Relaxed structures from a DFT study of CH3CHCH2 adsorbed on Si-terminated tetragonal WSi2(112)

They can include metastable forms and reference structures, such as a clean host or a free molecule. Learned potentials proposed many of the starting structures, and made any amorphous part.

A slab (C3H6Si60W24), relaxed in rev-vdW-DF2 with the first 48 atoms held:
93
Lattice="12.8777 0 0 -3.2607 9.6582 0 0 0 25" pbc="T T F"
Si 3.079 3.092 6
Si 9.518 3.092 6
Si -0.154 6.311 6
Si 6.285 6.311 6
Si 3.051 9.531 6
Si 9.49 9.531 6
Si 5.51 2.3 6.67
Si 11.949 2.3 6.67
Si 2.276 5.519 6.67
Si 8.715 5.519 6.67
Si -0.957 8.739 6.67
Si 5.482 8.739 6.67
W 1.479 1.485 7.322
W 7.918 1.485 7.322
W 4.685 4.705 7.322
W 11.124 4.705 7.322
W 1.451 7.924 7.322
W 7.89 7.924 7.322
Si 3.887 0.671 7.973
Si 10.326 0.671 7.973
Si 0.654 3.89 7.973
Si 7.093 3.89 7.973
Si 3.86 7.109 7.973
Si 10.299 7.109 7.973
Si 3.085 3.098 8.643
Si 9.524 3.098 8.643
Si -0.148 6.317 8.643
Si 6.29 6.317 8.643
Si 3.057 9.537 8.643
Si 9.496 9.537 8.643
W 5.493 2.283 9.294
W 11.932 2.283 9.294
W 2.26 5.503 9.294
W 8.699 5.503 9.294
W -0.973 8.722 9.294
W 5.465 8.722 9.294
Si 1.462 1.468 9.946
Si 7.901 1.468 9.946
Si 4.668 4.688 9.946
Si 11.107 4.688 9.946
Si 1.435 7.907 9.946
Si 7.874 7.907 9.946
Si 3.893 0.676 10.616
Si 10.332 0.676 10.616
Si 0.66 3.896 10.616
Si 7.099 3.896 10.616
Si 3.866 7.115 10.616
Si 10.304 7.115 10.616
W 3.086 3.083 11.283
W 9.508 3.092 11.271
W -0.139 6.325 11.336
W 6.285 6.302 11.269
W 3.048 9.533 11.27
W 9.482 9.529 11.268
Si 5.506 2.292 11.879
Si 11.931 2.295 11.877
Si 2.261 5.521 11.901
Si 8.715 5.507 11.883
Si -0.952 8.724 11.879
Si 5.478 8.736 11.877
Si 1.43 1.472 12.73
Si 4.676 4.676 12.737
Si 1.462 7.927 12.691
Si 7.864 7.897 12.745
Si 7.894 1.46 12.752
Si 11.087 4.684 12.754
W 3.916 0.704 13.183
W 10.351 0.699 13.187
W 0.676 3.906 13.155
W 7.117 3.921 13.187
W 3.897 7.129 13.165
W 10.344 7.14 13.188
Si 3.057 3.045 13.891
Si 9.482 3.102 13.892
Si 6.251 6.301 13.884
Si 3.027 9.485 13.88
Si 9.412 9.544 13.878
Si -0.243 6.175 14.031
Si -1.142 9.033 14.34
Si 5.632 2.272 14.389
Si 11.881 2.5 14.378
Si 8.66 5.698 14.393
Si 5.485 8.805 14.375
Si 2.53 5.36 14.46
C 0.55 6.641 15.772
H 0.837 7.704 15.782
C 1.744 5.755 16.167
H -0.301 6.522 16.469
H 1.37 4.79 16.552
H 3.112 7.338 16.769
C 2.674 6.415 17.183
H 3.503 5.747 17.464
H 2.127 6.685 18.102

A slab (C3H6Si60W24), relaxed in rev-vdW-DF2 with the first 48 atoms held:
93
Lattice="12.8777 0 0 -3.2607 9.6582 0 0 0 25" pbc="T T F"
Si 3.079 3.092 6
Si 9.518 3.092 6
Si -0.154 6.311 6
Si 6.285 6.311 6
Si 3.051 9.531 6
Si 9.49 9.531 6
Si 5.51 2.3 6.67
Si 11.949 2.3 6.67
Si 2.276 5.519 6.67
Si 8.715 5.519 6.67
Si -0.957 8.739 6.67
Si 5.482 8.739 6.67
W 1.479 1.485 7.322
W 7.918 1.485 7.322
W 4.685 4.705 7.322
W 11.124 4.705 7.322
W 1.451 7.924 7.322
W 7.89 7.924 7.322
Si 3.887 0.671 7.973
Si 10.326 0.671 7.973
Si 0.654 3.89 7.973
Si 7.093 3.89 7.973
Si 3.86 7.109 7.973
Si 10.299 7.109 7.973
Si 3.085 3.098 8.643
Si 9.524 3.098 8.643
Si -0.148 6.317 8.643
Si 6.29 6.317 8.643
Si 3.057 9.537 8.643
Si 9.496 9.537 8.643
W 5.493 2.283 9.294
W 11.932 2.283 9.294
W 2.26 5.503 9.294
W 8.699 5.503 9.294
W -0.973 8.722 9.294
W 5.465 8.722 9.294
Si 1.462 1.468 9.946
Si 7.901 1.468 9.946
Si 4.668 4.688 9.946
Si 11.107 4.688 9.946
Si 1.435 7.907 9.946
Si 7.874 7.907 9.946
Si 3.893 0.676 10.616
Si 10.332 0.676 10.616
Si 0.66 3.896 10.616
Si 7.099 3.896 10.616
Si 3.866 7.115 10.616
Si 10.304 7.115 10.616
W 3.075 3.094 11.269
W 9.509 3.09 11.268
W -0.147 6.302 11.283
W 6.275 6.311 11.271
W 3.052 9.521 11.269
W 9.506 9.545 11.336
Si 5.506 2.298 11.876
Si 11.953 2.285 11.878
Si 2.273 5.511 11.879
Si 8.698 5.515 11.876
Si -0.973 8.74 11.902
Si 5.481 8.727 11.883
Si 1.489 1.488 12.691
Si 7.892 1.458 12.746
Si 11.074 4.692 12.729
Si 1.442 7.896 12.737
Si 4.661 4.68 12.752
Si 7.854 7.904 12.754
W 3.924 0.691 13.165
W 10.371 0.701 13.188
W 0.682 3.924 13.183
W 7.118 3.919 13.187
W 3.884 7.14 13.187
W 10.32 7.126 13.155
Si 3.054 3.047 13.88
Si 9.439 3.105 13.878
Si -0.176 6.265 13.89
Si 6.25 6.322 13.892
Si 3.018 9.52 13.884
Si 9.402 9.395 14.033
Si 11.763 2.595 14.339
Si 5.513 2.366 14.375
Si 2.397 5.492 14.389
Si 8.652 5.716 14.377
Si 5.43 8.912 14.392
Si -0.703 8.581 14.46
C 0.578 0.203 15.773
H 0.863 1.267 15.783
C -1.487 8.977 16.167
H 12.606 0.083 16.471
H -1.86 8.012 16.553
H 3.129 0.913 16.769
C -0.557 9.641 17.181
H 0.28 8.98 17.454
H 2.16 0.241 18.105

A slab (C3H6Si60W24), relaxed in rev-vdW-DF2 with the first 48 atoms held:
93
Lattice="12.8777 0 0 -3.2607 9.6582 0 0 0 25" pbc="T T F"
Si 3.079 3.092 6
Si 9.518 3.092 6
Si -0.154 6.311 6
Si 6.285 6.311 6
Si 3.051 9.531 6
Si 9.49 9.531 6
Si 5.51 2.3 6.67
Si 11.949 2.3 6.67
Si 2.276 5.519 6.67
Si 8.715 5.519 6.67
Si -0.957 8.739 6.67
Si 5.482 8.739 6.67
W 1.479 1.485 7.322
W 7.918 1.485 7.322
W 4.685 4.705 7.322
W 11.124 4.705 7.322
W 1.451 7.924 7.322
W 7.89 7.924 7.322
Si 3.887 0.671 7.973
Si 10.326 0.671 7.973
Si 0.654 3.89 7.973
Si 7.093 3.89 7.973
Si 3.86 7.109 7.973
Si 10.299 7.109 7.973
Si 3.085 3.098 8.643
Si 9.524 3.098 8.643
Si -0.148 6.317 8.643
Si 6.29 6.317 8.643
Si 3.057 9.537 8.643
Si 9.496 9.537 8.643
W 5.493 2.283 9.294
W 11.932 2.283 9.294
W 2.26 5.503 9.294
W 8.699 5.503 9.294
W -0.973 8.722 9.294
W 5.465 8.722 9.294
Si 1.462 1.468 9.946
Si 7.901 1.468 9.946
Si 4.668 4.688 9.946
Si 11.107 4.688 9.946
Si 1.435 7.907 9.946
Si 7.874 7.907 9.946
Si 3.893 0.676 10.616
Si 10.332 0.676 10.616
Si 0.66 3.896 10.616
Si 7.099 3.896 10.616
Si 3.866 7.115 10.616
Si 10.304 7.115 10.616
W 3.095 3.106 11.335
W 9.519 3.082 11.268
W -0.163 6.309 11.268
W 6.28 6.314 11.269
W 3.058 9.522 11.284
W 9.481 9.531 11.272
Si 5.494 2.302 11.899
Si 11.948 2.288 11.883
Si 2.281 5.504 11.878
Si 8.711 5.517 11.876
Si -0.973 8.735 11.874
Si 5.479 8.73 11.879
Si 7.907 1.457 12.739
Si 4.694 4.707 12.694
Si 11.097 4.677 12.745
Si 1.403 7.912 12.729
Si 1.443 1.466 12.755
Si 7.866 7.899 12.752
W 3.909 0.688 13.156
W 10.35 0.701 13.187
W 0.7 3.921 13.188
W 7.129 3.91 13.164
W 3.888 7.142 13.184
W 10.323 7.137 13.185
Si 9.484 3.084 13.882
Si -0.234 6.324 13.878
Si 6.259 6.269 13.879
Si 3.03 9.486 13.893
Si 9.453 9.54 13.893
Si 2.993 2.954 14.033
Si 2.088 5.816 14.34
Si 11.89 2.48 14.393
Si 8.709 5.593 14.375
Si 5.593 8.721 14.39
Si -1.025 8.931 14.37
Si 5.755 2.151 14.461
C 3.766 3.414 15.79
H 3.944 4.498 15.843
C 5.019 2.603 16.18
H 2.92 3.185 16.466
H 3.999 0.722 16.59
H 5.75 3.267 16.672
C 4.709 1.408 17.078
H 5.617 0.835 17.321
H 4.255 1.744 18.026

A slab (C3H6Si60W24), relaxed in rev-vdW-DF2 with the first 48 atoms held:
93
Lattice="12.8777 0 0 -3.2607 9.6582 0 0 0 25" pbc="T T F"
Si 3.079 3.092 6
Si 9.518 3.092 6
Si -0.154 6.311 6
Si 6.285 6.311 6
Si 3.051 9.531 6
Si 9.49 9.531 6
Si 5.51 2.3 6.67
Si 11.949 2.3 6.67
Si 2.276 5.519 6.67
Si 8.715 5.519 6.67
Si -0.957 8.739 6.67
Si 5.482 8.739 6.67
W 1.479 1.485 7.322
W 7.918 1.485 7.322
W 4.685 4.705 7.322
W 11.124 4.705 7.322
W 1.451 7.924 7.322
W 7.89 7.924 7.322
Si 3.887 0.671 7.973
Si 10.326 0.671 7.973
Si 0.654 3.89 7.973
Si 7.093 3.89 7.973
Si 3.86 7.109 7.973
Si 10.299 7.109 7.973
Si 3.085 3.098 8.643
Si 9.524 3.098 8.643
Si -0.148 6.317 8.643
Si 6.29 6.317 8.643
Si 3.057 9.537 8.643
Si 9.496 9.537 8.643
W 5.493 2.283 9.294
W 11.932 2.283 9.294
W 2.26 5.503 9.294
W 8.699 5.503 9.294
W -0.973 8.722 9.294
W 5.465 8.722 9.294
Si 1.462 1.468 9.946
Si 7.901 1.468 9.946
Si 4.668 4.688 9.946
Si 11.107 4.688 9.946
Si 1.435 7.907 9.946
Si 7.874 7.907 9.946
Si 3.893 0.676 10.616
Si 10.332 0.676 10.616
Si 0.66 3.896 10.616
Si 7.099 3.896 10.616
Si 3.866 7.115 10.616
Si 10.304 7.115 10.616
W 3.094 3.105 11.332
W 9.518 3.083 11.268
W -0.163 6.309 11.267
W 6.281 6.313 11.27
W 3.059 9.522 11.282
W 9.481 9.531 11.271
Si 5.493 2.302 11.898
Si 11.948 2.288 11.882
Si 2.282 5.505 11.876
Si 8.712 5.518 11.876
Si -0.974 8.736 11.876
Si 5.479 8.73 11.879
Si 7.91 1.458 12.736
Si 4.689 4.7 12.711
Si 11.098 4.677 12.746
Si 1.403 7.911 12.732
Si 1.447 1.468 12.76
Si 7.868 7.9 12.753
W 3.911 0.687 13.155
W 10.35 0.702 13.186
W 0.699 3.922 13.184
W 7.13 3.91 13.166
W 3.889 7.142 13.183
W 10.325 7.138 13.188
Si 9.486 3.082 13.881
Si -0.227 6.325 13.877
Si 6.263 6.269 13.88
Si 3.031 9.49 13.889
Si 9.459 9.542 13.891
Si 3 2.962 14.036
Si 2.102 5.801 14.337
Si 11.897 2.473 14.392
Si 8.721 5.583 14.373
Si 5.6 8.714 14.388
Si -1.011 8.927 14.379
Si 5.761 2.149 14.463
C 3.712 3.348 15.862
H 3.967 4.42 15.888
C 4.971 2.511 16.159
H 4.692 1.55 16.622
H 1.698 3.689 16.668
H 2.251 2 16.771
H 5.656 3.044 16.837
C 2.577 3.051 16.846
H 2.925 3.219 17.879
